Relaxed structures from a DFT study of P on O's site in HfO2 (P21/c)

They can include metastable forms and reference structures, such as a clean host or a free molecule. Learned potentials proposed many of the starting structures, and made any amorphous part.

A periodic cell (Hf48O95P, charge +3), relaxed in HSE06:
144
Lattice="-4.2489 10.3633 -5.2169 4.2489 10.3633 5.2169 11.0918 -5.1816 -5.2374" pbc="T T T"
Hf 7.766 5.412 -8.823
O 6.171 6.546 -7.933
O 6.631 3.877 -7.726
O 6.659 9.052 -7.718
O 8.556 11.297 -7.068
O 8.452 0.789 -6.962
O 3.341 6.061 -7.016
O 8.498 6.073 -7.032
Hf 5.071 5.002 -6.715
Hf 5.09 10.153 -6.747
Hf 7.315 2.376 -6.299
Hf 2.19 7.57 -6.299
Hf 7.303 7.596 -6.303
O 9.065 -1.81 -6.07
O 9.034 3.446 -6.061
O 3.929 3.453 -6.04
O -1.063 8.622 -6.003
O 3.913 8.636 -6.047
O 9.03 8.692 -6.048
O 10.836 6.437 -5.357
O 5.767 11.627 -5.365
O 10.931 -4.23 -5.335
O 5.745 1.249 -5.317
O 10.849 1.214 -5.336
O 0.603 6.435 -5.318
O 5.742 6.452 -5.331
O 0.637 11.627 -5.324
O 10.845 11.645 -5.237
O 6.232 3.938 -5.117
O 1.152 9.127 -5.096
O 6.213 9.107 -5.118
O 8.046 1.752 -4.406
O 2.913 6.912 -4.416
O 8.043 6.92 -4.428
O -2.198 12.09 -4.395
O 2.951 12.098 -4.428
O 8.014 12.067 -4.42
Hf 4.675 2.812 -4.152
Hf 9.745 7.994 -4.168
Hf 4.69 13.15 -4.165
Hf 9.736 -2.383 -4.126
Hf 9.774 2.804 -4.145
Hf -0.376 8 -4.105
Hf 4.641 7.974 -4.145
Hf -0.481 13.14 -4.142
Hf 9.629 13.157 -3.987
Hf 11.925 5.403 -3.757
Hf 6.894 0.229 -3.713
Hf 11.981 0.192 -3.707
Hf 1.757 5.377 -3.701
Hf 6.878 5.402 -3.695
Hf 6.853 10.547 -3.7
Hf 1.793 10.599 -3.694
Hf 6.848 15.763 -3.688
Hf 11.955 10.462 -3.6
O 3.53 14.678 -3.473
O 8.609 -0.873 -3.448
O 3.48 4.304 -3.443
O 8.616 4.337 -3.433
O -1.637 9.488 -3.44
O 3.504 9.514 -3.431
O 8.592 9.49 -3.4
O 8.556 14.71 -3.38
O 5.302 1.324 -2.731
O 10.45 1.342 -2.726
O 0.166 6.509 -2.717
O 5.306 6.51 -2.741
O 10.398 6.529 -2.734
O 0.194 11.689 -2.722
O 5.31 11.684 -2.734
O 10.409 11.691 -2.672
O 5.284 16.898 -2.716
O 5.759 -1.312 -2.545
O 0.671 3.838 -2.494
O 5.799 3.84 -2.52
O 10.924 3.849 -2.517
O 0.678 9.019 -2.518
O 5.796 9.009 -2.506
O 10.896 9.019 -2.506
O 0.691 14.196 -2.527
O 5.808 14.197 -2.52
O 12.689 6.039 -1.862
O 2.512 0.863 -1.835
O 7.613 0.851 -1.824
O 2.487 6.024 -1.823
O 7.604 6.053 -1.757
O 2.493 11.214 -1.792
O 7.616 11.234 -1.82
O 2.52 16.285 -1.79
Hf 4.207 4.947 -1.558
Hf -0.849 15.356 -1.57
Hf 4.282 -0.143 -1.51
Hf -0.879 4.94 -1.498
Hf 9.337 4.965 -1.543
Hf -0.872 10.139 -1.526
Hf 4.219 10.145 -1.542
Hf 9.308 10.155 -1.515
Hf 4.246 15.294 -1.53
Hf 1.329 2.341 -1.075
Hf 6.47 2.381 -1.108
Hf 11.587 2.385 -1.11
Hf 1.314 7.527 -1.105
Hf 11.549 7.548 -1.102
Hf 6.406 7.567 -1.097
Hf 1.334 12.731 -1.085
Hf 6.452 12.743 -1.104
O 3.045 8.604 -0.862
O 3.028 3.433 -0.817
O 8.188 3.441 -0.84
O 3.066 13.783 -0.831
O 13.431 3.468 -0.715
O 8.131 8.656 -0.74
O 4.905 6.397 -0.167
O 9.956 6.452 -0.108
O 4.872 11.635 -0.123
P 0.844 18.079 -0.034
O 0.23 3.85 0.132
O 5.34 3.871 0.066
O 10.506 3.938 0.081
O 0.232 9.096 0.085
O 5.341 9.114 0.084
O 10.49 9.107 0.086
O 0.24 14.312 0.102
O 5.367 14.276 0.102
O 2.06 6.866 0.762
O 12.284 6.888 0.779
O 7.228 12.048 0.77
O 2.047 12.101 0.814
O 7.079 6.992 1.01
Hf 3.729 7.963 1.013
Hf 8.983 7.982 1.046
O 1.929 17.387 0.968
Hf 3.775 13.183 1.067
Hf 5.997 5.239 1.459
Hf 5.961 10.661 1.47
O 2.53 9.456 1.75
O 2.637 4.32 1.81
O 2.63 14.72 1.784
O 7.563 9.311 1.942
O 4.544 6.536 2.384
O 4.423 11.726 2.479
O 4.855 9.141 2.602
Hf 6.357 7.812 2.965
Hf 3.26 10.173 3.569

A periodic cell (Hf48O95P, charge +2, net moment 1 μB), relaxed in HSE06:
144
Lattice="-4.2489 10.3633 -5.2169 4.2489 10.3633 5.2169 11.0918 -5.1816 -5.2374" pbc="T T T"
Hf 7.698 5.406 -8.892
O 6.151 6.535 -7.946
O 6.636 3.874 -7.701
O 6.661 9.037 -7.731
O 8.538 11.258 -7.063
O 8.452 0.8 -6.969
O 3.333 6.058 -7.005
O 8.466 6.052 -7.046
Hf 5.094 10.149 -6.755
Hf 5.065 4.993 -6.72
Hf 7.303 2.375 -6.311
Hf 2.188 7.572 -6.297
Hf 7.302 7.576 -6.317
O 9.048 -1.779 -6.065
O 9.031 3.442 -6.058
O 9.034 8.663 -6.054
O 3.918 3.455 -6.028
O -1.055 8.619 -6.008
O 3.914 8.639 -6.047
O 10.894 -4.002 -5.36
O 10.832 6.42 -5.356
O 5.754 11.621 -5.362
O 10.843 1.24 -5.341
O 5.738 1.254 -5.32
O 0.611 6.434 -5.319
O 5.739 6.452 -5.337
O 0.637 11.628 -5.325
O 10.869 11.557 -5.273
O 6.223 3.937 -5.11
O 1.153 9.131 -5.094
O 6.221 9.11 -5.122
O 8.039 1.755 -4.406
O 2.918 6.919 -4.414
O 8.04 6.909 -4.432
O -2.197 12.08 -4.413
O 2.949 12.096 -4.427
O 8.025 12.089 -4.42
Hf 9.746 7.972 -4.164
Hf 4.69 13.15 -4.164
Hf 9.757 -2.381 -4.148
Hf 4.671 2.813 -4.148
Hf 9.772 2.807 -4.146
Hf -0.388 8.007 -4.104
Hf 4.651 7.983 -4.148
Hf -0.49 13.134 -4.146
Hf 9.712 13.232 -4.055
Hf 6.9 0.229 -3.714
Hf 11.981 0.2 -3.711
Hf 1.758 5.387 -3.703
Hf 6.874 5.4 -3.696
Hf 11.95 5.385 -3.734
Hf 1.79 10.599 -3.691
Hf 6.879 10.572 -3.713
Hf 6.854 15.763 -3.683
Hf 11.941 10.445 -3.598
O 8.61 -0.863 -3.45
O -1.667 9.476 -3.461
O 3.526 14.675 -3.474
O 3.478 4.308 -3.44
O 8.607 4.337 -3.429
O 3.499 9.509 -3.427
O 8.597 9.483 -3.407
O 8.54 14.712 -3.368
O 5.302 1.326 -2.73
O 10.444 1.335 -2.732
O 0.17 6.516 -2.718
O 5.308 6.514 -2.745
O 10.409 6.518 -2.73
O 0.188 11.687 -2.722
O 5.313 11.686 -2.737
O 10.413 11.688 -2.685
O 5.28 16.901 -2.715
O 5.758 -1.31 -2.543
O 5.795 3.842 -2.515
O 10.912 3.842 -2.515
O 0.672 3.857 -2.502
O 0.664 9.026 -2.516
O 5.795 9.011 -2.503
O 10.89 9.007 -2.499
O 0.688 14.191 -2.524
O 5.8 14.197 -2.516
O 7.612 0.85 -1.82
O 2.512 0.872 -1.83
O 2.489 6.039 -1.823
O 12.694 6.022 -1.82
O 7.604 6.056 -1.757
O 2.498 11.216 -1.797
O 7.611 11.227 -1.817
O 2.52 16.28 -1.799
Hf 4.21 4.958 -1.555
Hf -0.86 15.329 -1.567
Hf 4.279 -0.141 -1.51
Hf -0.882 4.955 -1.5
Hf 9.339 4.964 -1.541
Hf -0.908 10.143 -1.539
Hf 4.225 10.145 -1.544
Hf 9.312 10.163 -1.524
Hf 4.243 15.292 -1.529
Hf 1.329 2.373 -1.094
Hf 6.468 2.381 -1.106
Hf 11.59 2.373 -1.102
Hf 1.309 7.542 -1.102
Hf 11.557 7.542 -1.094
Hf 6.407 7.571 -1.094
Hf 1.325 12.72 -1.078
Hf 6.452 12.742 -1.106
O 8.183 3.442 -0.84
O 13.383 3.413 -0.791
O 3.037 3.451 -0.814
O 3.039 8.621 -0.845
O 3.059 13.782 -0.827
O 8.13 8.66 -0.74
O 4.91 6.398 -0.169
O 9.953 6.455 -0.107
O 4.873 11.634 -0.127
P 0.861 18.006 -0.014
O 0.238 3.903 0.116
O 5.343 3.87 0.069
O 10.496 3.942 0.083
O 0.234 9.097 0.092
O 5.336 9.113 0.098
O 10.485 9.114 0.088
O 0.241 14.266 0.112
O 5.363 14.276 0.104
O 2.059 6.875 0.767
O 12.278 6.905 0.793
O 7.223 12.049 0.775
O 2.051 12.087 0.816
O 1.99 17.301 0.935
O 7.08 6.994 1.01
Hf 3.719 7.984 1.037
Hf 8.982 7.986 1.046
Hf 3.773 13.181 1.07
Hf 5.992 5.242 1.46
Hf 5.953 10.664 1.479
O 2.634 4.317 1.797
O 2.549 9.462 1.792
O 2.618 14.695 1.8
O 7.561 9.315 1.944
O 4.542 6.543 2.378
O 4.431 11.733 2.476
O 4.863 9.155 2.637
Hf 6.352 7.813 2.971
Hf 3.293 10.171 3.676

A periodic cell (Hf48O95P, charge +3), relaxed in HSE06:
144
Lattice="-4.2489 10.3633 -5.2169 4.2489 10.3633 5.2169 11.0918 -5.1816 -5.2374" pbc="T T T"
Hf 7.646 5.253 -8.96
O 6.208 6.495 -7.915
O 6.663 3.881 -7.729
O 6.454 9.151 -7.673
O 8.757 6.37 -7.208
O 8.52 11.124 -7.177
O 3.374 6.082 -7.064
O 8.491 0.9 -7.047
Hf 5.049 4.971 -6.737
Hf 4.972 10.173 -6.707
Hf 7.295 2.391 -6.317
Hf 2.169 7.549 -6.32
Hf 7.155 7.678 -6.276
O 9 8.691 -6.068
O 9.044 -1.728 -6.017
O 3.868 3.497 -6.002
O 8.973 3.598 -6.03
O -1.226 8.685 -6
O 3.857 8.667 -5.985
O 5.738 1.266 -5.373
O 10.874 6.43 -5.378
O 0.692 11.621 -5.397
O 10.93 -3.937 -5.329
O 10.801 1.276 -5.342
O 0.605 6.447 -5.337
O 5.688 6.446 -5.33
O 5.738 11.615 -5.344
O 10.866 11.61 -5.335
O 6.201 3.937 -5.129
O 1.097 9.107 -5.116
O 6.174 9.094 -5.076
O 8.049 1.743 -4.462
O 8.056 6.866 -4.53
O 8.072 12.007 -4.508
O 2.948 12.077 -4.453
O 2.931 6.856 -4.443
O -2.108 12.049 -4.353
Hf 9.722 2.882 -4.165
Hf 9.757 7.968 -4.163
Hf -0.128 13.092 -4.241
Hf 9.711 13.14 -4.15
Hf 9.723 -2.372 -4.113
Hf 4.635 2.804 -4.148
Hf -0.462 7.981 -4.138
Hf 4.621 7.953 -4.107
Hf 4.665 13.169 -4.138
Hf 6.849 0.228 -3.757
Hf 11.769 0.294 -3.719
Hf 1.751 5.387 -3.698
Hf 6.862 5.411 -3.715
Hf 11.993 5.397 -3.718
Hf 1.842 10.536 -3.717
Hf 6.857 10.568 -3.689
Hf 11.998 10.579 -3.692
Hf 6.865 15.756 -3.714
O 8.523 -0.878 -3.44
O 8.565 4.329 -3.407
O -1.669 9.492 -3.38
O 3.487 9.452 -3.371
O 8.574 9.452 -3.431
O 8.583 14.646 -3.415
O 3.471 14.66 -3.411
O 3.417 4.226 -3.328
P -2.231 12.937 -2.906
O 5.296 1.339 -2.764
O 10.426 6.527 -2.756
O 0.304 11.657 -2.762
O 10.381 1.406 -2.743
O 0.193 6.5 -2.715
O 5.295 6.505 -2.716
O 5.3 11.689 -2.724
O 10.426 11.717 -2.747
O 5.302 16.876 -2.737
O 0.597 14.265 -2.572
O 5.782 -1.329 -2.521
O 0.67 3.842 -2.463
O 5.78 3.863 -2.53
O 10.899 3.872 -2.525
O 0.689 9 -2.506
O 5.791 9.026 -2.48
O 10.906 9.037 -2.526
O 5.786 14.211 -2.509
O 7.597 0.91 -1.886
O 7.641 11.274 -1.863
O 2.535 0.957 -1.782
O 2.529 6.074 -1.846
O 7.633 6.094 -1.847
O 12.744 6.064 -1.845
O 2.534 11.224 -1.805
O 2.507 16.433 -1.822
Hf 4.231 -0.219 -1.558
Hf 9.331 10.146 -1.555
Hf -0.917 4.969 -1.526
Hf 4.224 4.987 -1.528
Hf 9.344 4.99 -1.54
Hf -0.78 10.109 -1.535
Hf 4.233 10.134 -1.489
Hf 4.229 15.329 -1.531
Hf -0.809 15.393 -1.43
Hf 6.505 2.413 -1.171
Hf 1.319 2.414 -1.095
Hf 11.548 2.372 -1.119
Hf 1.346 7.517 -1.083
Hf 6.452 7.569 -1.087
Hf 11.56 7.563 -1.111
Hf 1.363 12.724 -1.092
Hf 6.433 12.731 -1.093
Hf 1.356 17.932 -1.092
O 13.27 3.425 -0.845
O 8.198 3.471 -0.823
O 3.026 8.629 -0.773
O 8.143 8.683 -0.793
O 3.026 13.847 -0.802
O 3.002 3.603 -0.544
O 4.881 6.443 -0.102
O 10 6.441 -0.129
O 4.87 11.621 -0.104
O 10.503 3.901 0.088
O 5.478 3.959 0.054
O 0.255 9.091 0.1
O 5.338 9.104 0.135
O 10.469 9.105 0.074
O 0.238 14.283 0.102
O 5.338 14.286 0.113
O 0.202 19.434 0.111
O 0.253 3.922 0.183
O 2.089 6.747 0.776
O 7.208 6.911 0.786
O 12.321 6.867 0.766
O 7.191 12.047 0.768
O 2.08 12.075 0.778
O 2.07 17.268 0.794
Hf 3.775 7.966 1.087
Hf 8.913 8.004 1.071
Hf 3.787 13.164 1.083
Hf 6.052 5.437 1.511
Hf 6.003 10.583 1.528
O 2.595 9.461 1.813
O 7.702 9.48 1.828
O 2.61 14.666 1.824
O 4.416 6.492 2.506
O 4.443 11.701 2.509
O 4.916 9.025 2.731
Hf 3.343 10.143 3.675

A periodic cell (Hf48O95P, charge +1), relaxed in HSE06:
144
Lattice="-4.2489 10.3633 -5.2169 4.2489 10.3633 5.2169 11.0918 -5.1816 -5.2374" pbc="T T T"
Hf 7.69 5.348 -8.885
O 6.148 6.516 -7.969
O 6.648 3.853 -7.749
O 6.424 9.083 -7.676
O 8.536 11.197 -7.151
O 3.366 6.06 -7.052
O 8.459 0.845 -7.029
O 8.398 5.89 -6.946
Hf 5.079 4.984 -6.749
Hf 5.008 10.152 -6.709
Hf 7.299 2.379 -6.32
Hf 2.179 7.545 -6.316
Hf 7.33 7.595 -6.341
O 9.009 -1.739 -6.052
O 9.059 3.404 -6.083
O 3.895 3.485 -6.019
O -1.196 8.639 -6.028
O 3.859 8.659 -5.999
O 8.961 8.844 -5.907
O 5.728 1.265 -5.353
O 10.822 1.266 -5.356
O 10.84 6.454 -5.375
O 0.667 11.597 -5.368
O 10.932 -3.926 -5.341
O 0.61 6.441 -5.334
O 5.728 6.441 -5.35
O 5.742 11.62 -5.341
O 10.869 11.611 -5.338
O 6.225 3.93 -5.138
O 1.107 9.097 -5.115
O 6.189 9.1 -5.086
O 8.075 12.023 -4.482
O 8.028 1.743 -4.432
O 2.94 6.872 -4.445
O 8.062 6.921 -4.446
O 2.926 12.087 -4.43
O -2.182 12.268 -4.339
Hf 4.65 2.813 -4.15
Hf 9.747 2.823 -4.162
Hf -0.148 13.1 -4.183
Hf 9.711 -2.366 -4.135
Hf -0.454 7.992 -4.13
Hf 4.665 7.96 -4.143
Hf 9.763 8.006 -4.136
Hf 4.663 13.158 -4.145
Hf 9.741 13.165 -4.146
Hf 6.845 0.223 -3.736
Hf 11.853 0.248 -3.727
Hf 1.759 5.4 -3.707
Hf 6.886 5.415 -3.736
Hf 11.987 5.386 -3.714
Hf 1.819 10.522 -3.695
Hf 6.868 10.56 -3.701
Hf 11.998 10.579 -3.694
Hf 6.861 15.747 -3.711
O 8.513 -0.873 -3.452
O 8.603 4.334 -3.452
O -1.604 9.577 -3.471
O 3.454 4.28 -3.388
O 3.497 9.456 -3.389
O 8.567 9.465 -3.364
O 3.491 14.68 -3.427
O 8.577 14.653 -3.422
P -2.28 13.487 -3.091
O 5.281 1.341 -2.744
O 10.392 1.359 -2.732
O 0.187 6.501 -2.723
O 5.318 6.51 -2.736
O 10.431 6.514 -2.742
O 0.283 11.659 -2.734
O 5.305 11.686 -2.731
O 10.42 11.704 -2.742
O 5.299 16.872 -2.732
O 5.776 -1.337 -2.517
O 0.678 3.846 -2.502
O 10.909 3.846 -2.518
O 5.795 3.854 -2.534
O 0.674 9.001 -2.508
O 5.796 9.021 -2.482
O 10.902 9.031 -2.525
O 5.786 14.203 -2.509
O 0.669 14.255 -2.547
O 7.582 0.881 -1.852
O 2.504 0.898 -1.757
O 12.742 6.047 -1.831
O 2.519 6.073 -1.844
O 7.627 6.057 -1.828
O 2.534 11.216 -1.802
O 7.626 11.26 -1.829
O 2.498 16.418 -1.801
Hf 4.227 -0.223 -1.545
Hf -0.914 4.961 -1.531
Hf 4.23 4.983 -1.545
Hf 9.346 4.968 -1.546
Hf -0.901 10.145 -1.524
Hf 4.238 10.129 -1.504
Hf 9.327 10.148 -1.535
Hf 4.225 15.326 -1.531
Hf -0.807 15.381 -1.447
Hf 6.481 2.393 -1.151
Hf 1.33 2.426 -1.119
Hf 11.566 2.353 -1.119
Hf 1.323 7.537 -1.094
Hf 11.548 7.548 -1.113
Hf 6.455 7.557 -1.097
Hf 1.348 12.713 -1.09
Hf 6.443 12.737 -1.093
Hf 1.349 17.943 -1.079
O 8.193 3.444 -0.839
O 13.28 3.442 -0.83
O 3.028 8.634 -0.782
O 8.146 8.662 -0.789
O 3.041 13.821 -0.818
O 3.071 3.526 -0.701
O 4.885 6.443 -0.117
O 9.979 6.43 -0.127
O 4.878 11.617 -0.113
O 0.184 3.938 0.087
O 10.489 3.905 0.091
O 5.467 3.96 0.068
O 0.245 9.107 0.11
O 5.343 9.103 0.13
O 10.461 9.103 0.082
O 0.267 14.287 0.1
O 5.345 14.289 0.102
O 0.229 19.457 0.128
O 2.099 6.774 0.767
O 7.196 6.921 0.798
O 12.292 6.876 0.769
O 2.073 12.069 0.784
O 7.18 12.078 0.799
O 2.058 17.296 0.827
Hf 3.772 7.971 1.081
Hf 8.912 7.996 1.075
Hf 3.789 13.162 1.069
Hf 6.05 5.432 1.512
Hf 6.005 10.58 1.526
O 2.603 9.465 1.816
O 7.714 9.496 1.811
O 2.618 14.671 1.797
O 4.427 6.497 2.494
O 4.443 11.702 2.493
O 4.922 9.026 2.732
Hf 3.362 10.149 3.7

A periodic cell (Hf48O95P, charge +1), relaxed in HSE06:
144
Lattice="-4.2489 10.3633 -5.2169 4.2489 10.3633 5.2169 11.0918 -5.1816 -5.2374" pbc="T T T"
Hf 7.557 5.19 -8.948
O 6.065 6.445 -7.91
O 6.621 3.814 -7.716
O 6.544 9.125 -7.709
O 8.568 6.091 -7.181
O 8.469 11.234 -7.052
O 8.474 0.862 -7.042
O 3.332 6.032 -7.017
Hf 5.045 4.969 -6.721
Hf 5.037 10.168 -6.746
Hf 7.296 2.355 -6.307
Hf 2.18 7.562 -6.317
Hf 7.256 7.653 -6.332
O 9.005 3.501 -6.066
O 9.071 -1.744 -6.022
O 3.885 3.452 -6.001
O -1.201 8.626 -6.041
O 3.895 8.64 -6.021
O 8.99 8.726 -5.997
O 10.946 -3.983 -5.354
O 10.852 1.236 -5.353
O 10.851 6.415 -5.382
O 10.841 11.589 -5.358
O 5.732 1.251 -5.342
O 0.621 6.446 -5.341
O 5.717 6.442 -5.324
O 5.714 11.617 -5.342
O 0.639 11.655 -5.329
O 6.211 3.923 -5.119
O 1.099 9.123 -5.12
O 6.207 9.099 -5.113
O 8.074 6.853 -4.517
O 8.019 12.041 -4.458
O 8.053 1.716 -4.446
O 2.921 6.901 -4.404
O 2.931 12.106 -4.427
Hf 9.761 2.814 -4.156
Hf -0.475 7.98 -4.16
Hf 9.758 7.987 -4.166
Hf 9.695 13.1 -4.165
Hf 9.794 -2.387 -4.109
Hf 4.642 2.798 -4.132
Hf 4.648 7.963 -4.134
Hf -0.207 13.225 -4.099
Hf 4.662 13.176 -4.142
Hf 6.863 0.207 -3.72
Hf 12.017 0.239 -3.718
Hf 1.755 5.399 -3.702
Hf 6.872 5.402 -3.721
Hf 11.978 5.398 -3.724
Hf 1.81 10.567 -3.714
Hf 6.854 10.558 -3.696
Hf 11.977 10.559 -3.725
Hf 6.88 15.757 -3.714
O -1.657 9.521 -3.474
O 8.554 -0.897 -3.438
O 3.451 4.283 -3.374
O 8.581 4.302 -3.428
O 3.504 9.494 -3.425
O 8.566 9.454 -3.401
O 8.583 14.641 -3.418
O 3.498 14.692 -3.43
P -2.406 12.515 -3.184
O 10.426 6.521 -2.751
O 5.289 1.329 -2.729
O 10.407 1.371 -2.744
O 0.191 6.507 -2.731
O 5.288 6.49 -2.714
O 0.287 11.683 -2.73
O 5.304 11.687 -2.729
O 10.411 11.68 -2.745
O 5.309 16.882 -2.741
O 5.784 -1.33 -2.509
O 0.67 3.838 -2.497
O 5.778 3.842 -2.519
O 10.901 3.868 -2.533
O 0.673 9.01 -2.521
O 5.792 9.009 -2.505
O 10.907 9.027 -2.518
O 0.738 14.222 -2.499
O 5.794 14.198 -2.507
O 7.596 0.885 -1.845
O 2.479 6.002 -1.772
O 7.63 6.08 -1.846
O 12.736 6.057 -1.839
O 2.526 11.209 -1.798
O 7.619 11.24 -1.825
O 2.524 16.415 -1.808
O 2.466 0.857 -1.713
Hf 4.216 -0.203 -1.521
Hf -0.91 4.974 -1.524
Hf 4.208 4.95 -1.512
Hf 9.338 4.981 -1.549
Hf -0.817 10.096 -1.547
Hf 4.235 10.143 -1.522
Hf 9.328 10.134 -1.541
Hf 4.239 15.329 -1.537
Hf -0.896 15.352 -1.549
Hf 1.285 2.416 -1.147
Hf 6.465 2.395 -1.128
Hf 11.514 2.374 -1.127
Hf 1.339 7.544 -1.09
Hf 6.44 7.557 -1.097
Hf 11.572 7.558 -1.1
Hf 1.355 12.726 -1.079
Hf 6.434 12.728 -1.086
Hf 1.33 17.907 -1.098
O 13.236 3.448 -0.838
O 8.18 3.462 -0.83
O 3.062 8.618 -0.834
O 8.148 8.658 -0.794
O 3.064 13.816 -0.818
O 3.053 3.359 -0.713
O 10.002 6.446 -0.132
O 4.866 6.459 -0.114
O 4.872 11.618 -0.112
O 0.3 3.886 0.138
O 10.473 3.925 0.091
O 5.451 4.003 0.059
O 0.242 9.096 0.087
O 5.359 9.117 0.113
O 10.475 9.102 0.089
O 0.248 14.262 0.099
O 5.356 14.296 0.113
O 0.178 19.382 0.077
O 7.198 6.921 0.788
O 12.33 6.876 0.779
O 2.026 6.983 0.817
O 2.067 12.087 0.799
O 7.169 12.077 0.823
O 2.055 17.263 0.8
Hf 3.791 7.989 1.073
Hf 8.912 8.003 1.077
Hf 3.784 13.168 1.067
Hf 6.048 5.447 1.519
Hf 6.001 10.569 1.534
O 2.773 4.532 1.68
O 2.62 9.514 1.781
O 7.724 9.507 1.818
O 2.617 14.676 1.803
O 4.476 6.55 2.503
O 4.439 11.711 2.488
O 4.918 9.04 2.718
Hf 3.332 10.124 3.668

A periodic cell (Hf48O95P, charge -1), relaxed in HSE06:
144
Lattice="-4.2489 10.3633 -5.2169 4.2489 10.3633 5.2169 11.0918 -5.1816 -5.2374" pbc="T T T"
Hf 7.579 5.194 -8.847
O 6.021 6.433 -7.916
O 6.558 3.746 -7.69
O 6.611 9.064 -7.734
O 8.432 0.82 -7.022
O 3.313 6.008 -6.997
O 8.464 11.197 -7.023
O 8.266 5.718 -6.753
Hf 5.087 10.125 -6.764
Hf 5.052 4.964 -6.71
Hf 7.364 7.514 -6.421
Hf 7.3 2.341 -6.29
Hf 2.184 7.558 -6.305
O 9.039 -1.754 -6.058
O 9.078 3.332 -6.074
O 9.065 8.624 -6.097
O 3.896 3.431 -6.01
O -1.203 8.65 -6.011
O 3.902 8.629 -6.036
O 10.802 -3.988 -5.385
O 10.863 1.293 -5.356
O 10.834 6.446 -5.359
O 5.719 11.614 -5.352
O 10.847 11.603 -5.351
O 5.731 1.238 -5.331
O 0.621 6.445 -5.329
O 5.721 6.436 -5.329
O 0.642 11.654 -5.319
O 6.213 3.912 -5.106
O 1.1 9.127 -5.109
O 6.223 9.099 -5.14
O 8.036 1.724 -4.396
O 2.924 6.92 -4.403
O 8.023 6.97 -4.419
O 2.93 12.114 -4.413
O 8.009 12.065 -4.442
Hf 9.853 -2.413 -4.158
Hf 9.78 2.787 -4.159
Hf 4.673 7.975 -4.161
Hf 9.76 7.99 -4.165
Hf 9.705 13.111 -4.152
Hf 4.653 2.801 -4.125
Hf -0.467 7.996 -4.128
Hf -0.264 13.246 -4.109
Hf 4.663 13.174 -4.147
P -2.52 12.544 -3.753
Hf 6.889 0.188 -3.696
Hf 12.046 0.214 -3.736
Hf 1.761 5.401 -3.691
Hf 6.892 5.414 -3.742
Hf 11.974 5.403 -3.725
Hf 1.782 10.577 -3.686
Hf 6.854 10.552 -3.721
Hf 11.977 10.559 -3.72
Hf 6.883 15.765 -3.712
O 8.614 4.338 -3.471
O 8.59 -0.899 -3.442
O 3.489 4.333 -3.423
O -1.681 9.48 -3.4
O 3.502 9.503 -3.43
O 8.597 9.51 -3.447
O 8.571 14.649 -3.425
O 3.505 14.704 -3.436
O 10.437 1.331 -2.751
O 5.304 1.329 -2.718
O 0.188 6.523 -2.725
O 5.312 6.515 -2.728
O 10.41 6.518 -2.75
O 0.258 11.706 -2.703
O 5.306 11.691 -2.738
O 10.399 11.656 -2.748
O 5.305 16.889 -2.735
O 5.782 -1.332 -2.499
O 5.798 3.845 -2.524
O 10.902 3.845 -2.528
O 0.684 3.858 -2.506
O 0.661 9.034 -2.513
O 5.801 9.02 -2.513
O 10.896 9.013 -2.519
O 0.754 14.228 -2.492
O 5.789 14.195 -2.506
O 7.612 0.854 -1.814
O 2.49 6.039 -1.78
O 7.617 6.047 -1.824
O 12.698 6.024 -1.826
O 2.53 11.223 -1.794
O 7.607 11.221 -1.817
O 2.53 16.427 -1.797
O 2.484 0.87 -1.743
Hf 9.343 4.977 -1.555
Hf 4.217 -0.195 -1.514
Hf -0.905 4.986 -1.533
Hf 4.236 4.979 -1.533
Hf -0.95 10.144 -1.512
Hf 4.237 10.147 -1.531
Hf 9.333 10.143 -1.546
Hf 4.236 15.328 -1.53
Hf -0.877 15.357 -1.548
Hf 1.341 2.424 -1.065
Hf 6.467 2.385 -1.118
Hf 11.527 2.363 -1.125
Hf 1.32 7.581 -1.094
Hf 6.446 7.558 -1.102
Hf 11.572 7.556 -1.092
Hf 1.342 12.73 -1.077
Hf 6.439 12.727 -1.089
Hf 1.331 17.928 -1.077
O 3.128 3.414 -0.828
O 8.194 3.443 -0.847
O 13.253 3.429 -0.842
O 3.063 8.637 -0.827
O 8.161 8.644 -0.817
O 3.068 13.815 -0.817
O 9.985 6.437 -0.127
O 4.87 6.474 -0.113
O 4.876 11.622 -0.115
O 0.178 4.046 0.03
O 10.477 3.926 0.09
O 5.467 4.011 0.056
O 0.227 9.139 0.092
O 5.366 9.124 0.11
O 10.47 9.099 0.098
O 0.258 14.282 0.104
O 5.364 14.296 0.11
O 0.194 19.398 0.112
O 7.195 6.927 0.79
O 12.308 6.899 0.796
O 2.021 7.005 0.829
O 2.063 12.096 0.809
O 7.172 12.086 0.825
O 2.061 17.266 0.818
Hf 3.79 8.004 1.079
Hf 8.911 8.002 1.079
Hf 3.798 13.172 1.087
Hf 6.038 5.445 1.523
Hf 5.996 10.587 1.544
O 2.87 4.637 1.682
O 2.622 9.527 1.773
O 7.725 9.504 1.819
O 2.62 14.68 1.789
O 4.498 6.582 2.519
O 4.433 11.708 2.49
O 4.925 9.055 2.729
Hf 3.334 10.138 3.685
